Relaxed surfaces of CuHg2Ag5Pd8 (P4/mmm)

Miller indices refer to the conventional cell with roughly a = 6.4 Å, c = 6.4 Å. A slab's termination, or an adsorbate's site, needn't be the most stable one. Unless it was free, the lattice is the bulk crystal's, which may come from another functional.

A (110) slab (10 Ag, 2 Cu, 4 Hg and 16 Pd atoms), relaxed in RPBE with the first 16 atoms held:
32
Lattice="6.4873 0 0 0 9.2042 0 0 0 21.3692" pbc="T T F"
Pd 1.564 0 9.435
Pd 4.923 0 9.435
Ag 0 2.301 9.501
Ag 3.244 2.301 9.501
Ag 0 6.903 9.501
Ag 3.244 6.903 9.501
Pd 1.564 4.602 9.567
Pd 4.923 4.602 9.567
Ag 0 0 11.802
Hg 3.244 0 11.802
Pd 1.564 2.367 11.802
Pd 4.923 2.367 11.802
Cu 0 4.602 11.802
Hg 3.244 4.602 11.802
Pd 1.564 6.837 11.802
Pd 4.923 6.837 11.802
Hg 3.244 0 7.029
Pd 1.562 2.222 7.246
Pd 4.925 2.222 7.246
Ag 0 4.602 7.207
Hg 3.244 4.602 7.164
Pd 1.562 6.982 7.246
Pd 4.925 6.982 7.246
Cu 0 0 7.356
Pd 1.477 4.602 13.928
Pd 5.011 4.602 13.928
Pd 1.688 0 14.049
Pd 4.799 0 14.049
Ag 0 2.231 14.166
Ag 3.244 2.373 14.152
Ag 3.244 6.832 14.152
Ag 0 6.973 14.166

A (110) slab (10 Ag, 2 Cu, 4 Hg and 16 Pd atoms), relaxed in RPBE with the first 16 atoms held:
32
Lattice="6.4873 0 0 0 9.2042 0 0 0 21.3692" pbc="T T F"
Hg 3.244 0 5.779
Hg 3.244 4.602 5.914
Pd 1.562 2.222 5.996
Pd 4.925 2.222 5.996
Ag 0 4.602 5.957
Pd 1.562 6.982 5.996
Pd 4.925 6.982 5.996
Cu 0 0 6.106
Pd 1.564 0 8.185
Pd 4.923 0 8.185
Ag 0 2.301 8.251
Ag 3.244 2.301 8.251
Pd 1.564 4.602 8.317
Pd 4.923 4.602 8.317
Ag 0 6.903 8.251
Ag 3.244 6.903 8.251
Hg 3.244 0 10.417
Cu 0 4.602 10.431
Hg 3.244 4.602 10.545
Ag 0 0 10.562
Pd 1.559 2.359 10.611
Pd 4.929 2.359 10.611
Pd 1.559 6.845 10.611
Pd 4.929 6.845 10.611
Pd 1.419 4.602 12.625
Pd 5.068 4.602 12.625
Pd 1.771 0 12.735
Pd 4.716 0 12.735
Ag 3.244 2.423 12.94
Ag 3.244 6.781 12.94
Ag 0 2.177 12.972
Ag 0 7.027 12.972

A (110) slab with O added as an adsorbate (10 Ag, 2 Cu, 4 Hg, 1 O and 16 Pd atoms), relaxed in RPBE with the first 16 atoms held:
33
Lattice="6.4873 0 0 0 9.2042 0 0 0 21.3692" pbc="T T F"
Ag 0 2.231 5.954
Ag 3.244 2.373 5.967
Ag 3.244 6.832 5.967
Ag 0 6.973 5.954
Pd 1.688 0 6.07
Pd 4.799 0 6.07
Pd 1.477 4.602 6.191
Pd 5.011 4.602 6.191
Ag 0 0 8.317
Hg 3.244 0 8.317
Pd 1.564 2.367 8.317
Pd 4.923 2.367 8.317
Cu 0 4.602 8.317
Hg 3.244 4.602 8.317
Pd 1.564 6.837 8.317
Pd 4.923 6.837 8.317
Pd 1.533 4.65 10.55
Pd 4.954 4.65 10.55
Ag 0 2.313 10.592
Ag 3.244 2.39 10.588
Ag 3.244 6.929 10.628
Ag 0 6.987 10.626
Pd 1.64 0.064 10.69
Pd 4.848 0.064 10.69
Cu 0 0.339 12.822
Pd 1.582 2.507 12.831
Pd 4.906 2.507 12.831
Ag 0 4.834 12.929
Hg 3.244 4.824 12.938
Pd 1.632 7.202 12.943
Pd 4.855 7.202 12.943
Hg 3.244 0.285 13.102
O 0 8.016 13.927

A (110) slab with O added as an adsorbate (10 Ag, 2 Cu, 4 Hg, 1 O and 16 Pd atoms), relaxed in RPBE with the first 16 atoms held:
33
Lattice="6.4873 0 0 0 9.2042 0 0 0 21.3692" pbc="T T F"
Hg 3.244 0 5.779
Hg 3.244 4.602 5.914
Pd 1.562 2.222 5.996
Pd 4.925 2.222 5.996
Ag 0 4.602 5.957
Pd 1.562 6.982 5.996
Pd 4.925 6.982 5.996
Cu 0 0 6.106
Pd 1.564 0 8.185
Pd 4.923 0 8.185
Ag 0 2.301 8.251
Ag 3.244 2.301 8.251
Pd 1.564 4.602 8.317
Pd 4.923 4.602 8.317
Ag 0 6.903 8.251
Ag 3.244 6.903 8.251
Hg 3.244 0 10.433
Cu 0 4.602 10.435
Ag 0 0 10.524
Hg 3.244 4.602 10.538
Pd 1.547 2.361 10.625
Pd 4.94 2.361 10.625
Pd 1.547 6.843 10.625
Pd 4.94 6.843 10.625
Pd 1.432 4.602 12.628
Pd 5.056 4.602 12.628
Pd 1.779 0 12.765
Pd 4.708 0 12.765
Ag 3.244 2.433 12.941
Ag 3.244 6.771 12.941
Ag 0 2.244 13.064
Ag 0 6.96 13.064
O 0 0 13.83

A (110) slab with O added as an adsorbate (10 Ag, 2 Cu, 4 Hg, 1 O and 16 Pd atoms), relaxed in RPBE with the first 16 atoms held:
33
Lattice="6.4873 0 0 0 9.2042 0 0 0 21.3692" pbc="T T F"
Ag 0 2.231 5.954
Ag 3.244 2.373 5.967
Ag 3.244 6.832 5.967
Ag 0 6.973 5.954
Pd 1.688 0 6.07
Pd 4.799 0 6.07
Pd 1.477 4.602 6.191
Pd 5.011 4.602 6.191
Ag 0 0 8.317
Hg 3.244 0 8.317
Pd 1.564 2.367 8.317
Pd 4.923 2.367 8.317
Cu 0 4.602 8.317
Hg 3.244 4.602 8.317
Pd 1.564 6.837 8.317
Pd 4.923 6.837 8.317
Pd 4.957 4.491 10.538
Ag 0.031 2.168 10.606
Ag 3.214 2.234 10.591
Pd 1.542 4.518 10.6
Ag 3.266 6.792 10.597
Ag 6.482 6.836 10.585
Pd 1.639 9.083 10.671
Pd 4.86 9.124 10.748
Cu 6.456 0.025 12.848
Pd 4.866 2.288 12.813
Pd 1.586 6.935 12.833
Pd 4.936 7.011 12.849
Pd 1.572 2.381 12.919
Hg 3.28 4.652 12.949
Ag 6.432 4.653 12.946
Hg 3.304 9.183 13.161
O 1.232 0.696 14.036

A (110) slab with OH added as an adsorbate (10 Ag, 2 Cu, 1 H, 4 Hg, 1 O and 16 Pd atoms), relaxed in RPBE with the first 16 atoms held:
34
Lattice="6.4873 0 0 0 9.2042 0 0 0 21.3692" pbc="T T F"
Ag 0 2.231 5.954
Ag 3.244 2.373 5.967
Ag 3.244 6.832 5.967
Ag 0 6.973 5.954
Pd 1.688 0 6.07
Pd 4.799 0 6.07
Pd 1.477 4.602 6.191
Pd 5.011 4.602 6.191
Ag 0 0 8.317
Hg 3.244 0 8.317
Pd 1.564 2.367 8.317
Pd 4.923 2.367 8.317
Cu 0 4.602 8.317
Hg 3.244 4.602 8.317
Pd 1.564 6.837 8.317
Pd 4.923 6.837 8.317
Ag 3.258 2.321 10.591
Ag 6.469 2.272 10.606
Pd 1.54 4.602 10.581
Pd 4.949 4.602 10.555
Ag 3.258 6.883 10.591
Ag 6.469 6.933 10.606
Pd 1.611 0 10.681
Pd 4.855 0 10.713
Cu 0.138 0 12.799
Pd 1.604 2.323 12.826
Pd 1.604 6.882 12.826
Pd 4.886 2.219 12.886
Ag 6.451 4.602 12.945
Pd 4.886 6.985 12.886
Hg 3.297 4.602 12.956
Hg 3.107 0 13.1
O 5.524 0 14.368
H 6.033 0 15.199

A (110) slab with OH added as an adsorbate (10 Ag, 2 Cu, 1 H, 4 Hg, 1 O and 16 Pd atoms), relaxed in RPBE with the first 16 atoms held:
34
Lattice="6.4873 0 0 0 9.2042 0 0 0 21.3692" pbc="T T F"
Ag 0 2.231 5.954
Ag 3.244 2.373 5.967
Ag 3.244 6.832 5.967
Ag 0 6.973 5.954
Pd 1.688 0 6.07
Pd 4.799 0 6.07
Pd 1.477 4.602 6.191
Pd 5.011 4.602 6.191
Ag 0 0 8.317
Hg 3.244 0 8.317
Pd 1.564 2.367 8.317
Pd 4.923 2.367 8.317
Cu 0 4.602 8.317
Hg 3.244 4.602 8.317
Pd 1.564 6.837 8.317
Pd 4.923 6.837 8.317
Ag 0.03 2.285 10.623
Ag 3.202 2.309 10.581
Pd 1.553 4.607 10.56
Pd 4.935 4.587 10.57
Ag 3.252 6.898 10.596
Ag 6.486 6.915 10.588
Pd 4.9 0.008 10.695
Pd 1.598 9.188 10.732
Pd 4.824 2.365 12.797
Pd 1.574 7.02 12.84
Pd 4.931 6.966 12.843
Cu 6.375 0.064 12.886
Pd 1.624 2.274 12.934
Ag 0.017 4.636 12.935
Hg 3.21 4.675 12.955
Hg 3.334 0.012 13.078
O 0.692 0.901 14.462
H 0.036 1.412 14.968

A (110) slab (10 Ag, 2 Cu, 4 Hg and 16 Pd atoms), relaxed in RPBE with the first 16 atoms held:
32
Lattice="6.4873 0 0 0 9.2042 0 0 0 21.3692" pbc="T T F"
Ag 0 2.231 5.954
Ag 3.244 2.373 5.967
Ag 3.244 6.832 5.967
Ag 0 6.973 5.954
Pd 1.688 0 6.07
Pd 4.799 0 6.07
Pd 1.477 4.602 6.191
Pd 5.011 4.602 6.191
Ag 0 0 8.317
Hg 3.244 0 8.317
Pd 1.564 2.367 8.317
Pd 4.923 2.367 8.317
Cu 0 4.602 8.317
Hg 3.244 4.602 8.317
Pd 1.564 6.837 8.317
Pd 4.923 6.837 8.317
Ag 0 2.279 10.595
Ag 3.243 2.374 10.607
Pd 1.522 4.634 10.57
Pd 4.965 4.634 10.568
Ag 3.244 6.89 10.606
Ag 0 6.989 10.593
Pd 1.676 0.033 10.704
Pd 4.811 0.033 10.707
Cu 0.001 0.035 12.707
Pd 1.56 2.257 12.859
Pd 4.926 2.253 12.859
Pd 1.559 7.017 12.857
Pd 4.927 7.021 12.858
Hg 3.245 4.637 12.955
Ag 6.485 4.636 12.952
Hg 3.24 0.034 13.177

A (101) slab (10 Ag, 2 Cu, 4 Hg and 16 Pd atoms), relaxed in RPBE with the first 16 atoms held:
32
Lattice="6.5083 0 0 0 9.1893 0 0 0 21.3733" pbc="T T F"
Pd 1.58 2.356 9.579
Pd 4.928 2.356 9.579
Cu 0 4.58 9.571
Ag 3.254 4.58 9.571
Pd 1.58 6.804 9.563
Pd 4.928 6.804 9.563
Ag 0 9.174 9.571
Hg 3.254 9.174 9.571
Pd 1.58 4.565 11.795
Pd 4.928 4.565 11.795
Ag 0 2.275 11.868
Ag 3.254 2.275 11.868
Hg 0 6.87 11.868
Ag 3.254 6.87 11.868
Pd 1.58 9.175 11.942
Pd 4.928 9.175 11.942
Hg 0 2.234 7.123
Ag 0 6.97 7.209
Pd 1.694 0.018 7.317
Pd 4.815 0.018 7.317
Ag 3.254 2.402 7.262
Ag 3.254 6.802 7.255
Pd 1.472 4.592 7.452
Pd 5.036 4.592 7.452
Cu 0 0.013 14.035
Pd 1.574 2.211 14.113
Pd 4.934 2.211 14.113
Pd 1.559 6.937 14.127
Pd 4.949 6.937 14.127
Ag 0 4.549 14.186
Hg 3.254 4.577 14.195
Ag 3.254 9.165 14.228

A (101) slab (10 Ag, 2 Cu, 4 Hg and 16 Pd atoms), relaxed in RPBE with the first 16 atoms held:
32
Lattice="6.5083 0 0 0 9.1893 0 0 0 21.3733" pbc="T T F"
Ag 0 4.549 5.937
Hg 3.254 4.577 5.929
Ag 3.254 9.165 5.895
Pd 1.574 2.211 6.011
Pd 4.934 2.211 6.011
Pd 1.559 6.937 5.996
Pd 4.949 6.937 5.996
Cu 0 0.013 6.088
Pd 1.58 9.175 8.181
Pd 4.928 9.175 8.181
Ag 0 2.275 8.255
Ag 3.254 2.275 8.255
Pd 1.58 4.565 8.329
Pd 4.928 4.565 8.329
Hg 0 6.87 8.255
Ag 3.254 6.87 8.255
Cu 0 4.587 10.437
Hg 3.254 9.187 10.421
Ag 0 0.006 10.55
Pd 1.564 2.371 10.601
Pd 4.944 2.371 10.601
Ag 3.254 4.604 10.553
Pd 1.562 6.83 10.612
Pd 4.947 6.83 10.612
Pd 1.421 4.611 12.627
Pd 5.087 4.611 12.627
Pd 1.765 0.039 12.741
Pd 4.743 0.039 12.741
Ag 3.254 2.466 12.89
Ag 3.254 6.779 12.893
Hg 0 2.205 13.047
Ag 0 7.036 12.971

A (101) slab with O added as an adsorbate (10 Ag, 2 Cu, 4 Hg, 1 O and 16 Pd atoms), relaxed in RPBE with the first 16 atoms held:
33
Lattice="6.5083 0 0 0 9.1893 0 0 0 21.3733" pbc="T T F"
Hg 0 2.234 5.873
Ag 3.254 2.402 6.012
Ag 3.254 6.802 6.005
Ag 0 6.97 5.959
Pd 1.694 0.018 6.067
Pd 4.815 0.018 6.067
Pd 1.472 4.592 6.202
Pd 5.036 4.592 6.202
Pd 1.58 2.356 8.329
Pd 4.928 2.356 8.329
Cu 0 4.58 8.321
Ag 3.254 4.58 8.321
Pd 1.58 6.804 8.313
Pd 4.928 6.804 8.313
Ag 0 9.174 8.321
Hg 3.254 9.174 8.321
Pd 1.541 4.455 10.543
Pd 4.968 4.455 10.543
Ag 0 2.124 10.616
Ag 3.254 2.193 10.631
Ag 3.254 6.71 10.598
Hg 0 6.799 10.593
Pd 1.654 9.044 10.681
Pd 4.854 9.044 10.681
Pd 1.578 6.477 12.833
Pd 4.93 6.477 12.833
Cu 0 8.672 12.85
Pd 1.626 1.799 12.924
Pd 4.882 1.799 12.924
Ag 0 4.15 12.944
Hg 3.254 4.177 12.935
Ag 3.254 8.715 13.002
O 0 1.012 13.934

A (101) slab with O added as an adsorbate (10 Ag, 2 Cu, 4 Hg, 1 O and 16 Pd atoms), relaxed in RPBE with the first 16 atoms held:
33
Lattice="6.5083 0 0 0 9.1893 0 0 0 21.3733" pbc="T T F"
Hg 0 2.234 5.873
Ag 3.254 2.402 6.012
Ag 3.254 6.802 6.005
Ag 0 6.97 5.959
Pd 1.694 0.018 6.067
Pd 4.815 0.018 6.067
Pd 1.472 4.592 6.202
Pd 5.036 4.592 6.202
Pd 1.58 2.356 8.329
Pd 4.928 2.356 8.329
Cu 0 4.58 8.321
Ag 3.254 4.58 8.321
Pd 1.58 6.804 8.313
Pd 4.928 6.804 8.313
Ag 0 9.174 8.321
Hg 3.254 9.174 8.321
Pd 4.979 4.464 10.538
Ag 0.025 2.138 10.6
Ag 3.224 2.227 10.6
Pd 1.538 4.485 10.599
Ag 3.268 6.743 10.589
Hg 6.502 6.822 10.588
Pd 1.659 9.058 10.656
Pd 4.86 9.095 10.77
Pd 4.89 2.208 12.803
Pd 1.587 6.826 12.834
Pd 4.928 6.92 12.836
Pd 1.567 2.267 12.917
Hg 3.288 4.552 12.947
Cu 6.458 9.151 12.878
Ag 6.451 4.543 12.988
Ag 3.254 9.125 13.079
O 1.287 0.576 14.01

A (101) slab with OH added as an adsorbate (10 Ag, 2 Cu, 1 H, 4 Hg, 1 O and 16 Pd atoms), relaxed in RPBE with the first 16 atoms held:
34
Lattice="6.5083 0 0 0 9.1893 0 0 0 21.3733" pbc="T T F"
Hg 0 2.234 5.873
Ag 3.254 2.402 6.012
Ag 3.254 6.802 6.005
Ag 0 6.97 5.959
Pd 1.694 0.018 6.067
Pd 4.815 0.018 6.067
Pd 1.472 4.592 6.202
Pd 5.036 4.592 6.202
Pd 1.58 2.356 8.329
Pd 4.928 2.356 8.329
Cu 0 4.58 8.321
Ag 3.254 4.58 8.321
Pd 1.58 6.804 8.313
Pd 4.928 6.804 8.313
Ag 0 9.174 8.321
Hg 3.254 9.174 8.321
Ag 3.251 2.349 10.584
Ag 6.506 2.306 10.594
Pd 1.547 4.627 10.56
Pd 4.958 4.624 10.575
Ag 3.275 6.902 10.594
Hg 6.486 6.953 10.604
Pd 1.612 0.039 10.708
Pd 4.88 0.052 10.712
Pd 4.9 2.242 12.821
Pd 1.603 2.261 12.82
Pd 1.615 6.852 12.812
Cu 0.138 0.018 12.889
Hg 3.273 4.573 12.945
Pd 4.92 6.909 12.91
Ag 0.002 4.542 12.981
Ag 3.174 9.166 13.01
O 5.582 8.504 14.367
H 6.127 8.078 15.051

A (101) slab (10 Ag, 2 Cu, 4 Hg and 16 Pd atoms), relaxed in RPBE with the first 16 atoms held:
32
Lattice="6.5083 0 0 0 9.1893 0 0 0 21.3733" pbc="T T F"
Hg 0 2.234 5.873
Ag 3.254 2.402 6.012
Ag 3.254 6.802 6.005
Ag 0 6.97 5.959
Pd 1.694 0.018 6.067
Pd 4.815 0.018 6.067
Pd 1.472 4.592 6.202
Pd 5.036 4.592 6.202
Pd 1.58 2.356 8.329
Pd 4.928 2.356 8.329
Cu 0 4.58 8.321
Ag 3.254 4.58 8.321
Pd 1.58 6.804 8.313
Pd 4.928 6.804 8.313
Ag 0 9.174 8.321
Hg 3.254 9.174 8.321
Ag 0.001 2.189 10.593
Ag 3.254 2.297 10.608
Pd 1.528 4.535 10.56
Pd 4.98 4.535 10.564
Ag 3.253 6.794 10.615
Hg 0 6.893 10.586
Pd 1.679 9.144 10.711
Pd 4.828 9.144 10.707
Cu 0.001 -0.001 12.739
Pd 1.573 2.192 12.847
Pd 4.937 2.195 12.843
Hg 3.253 4.564 12.939
Pd 1.545 6.924 12.862
Pd 4.964 6.919 12.86
Ag 0.004 4.53 12.977
Ag 3.257 9.143 13.059
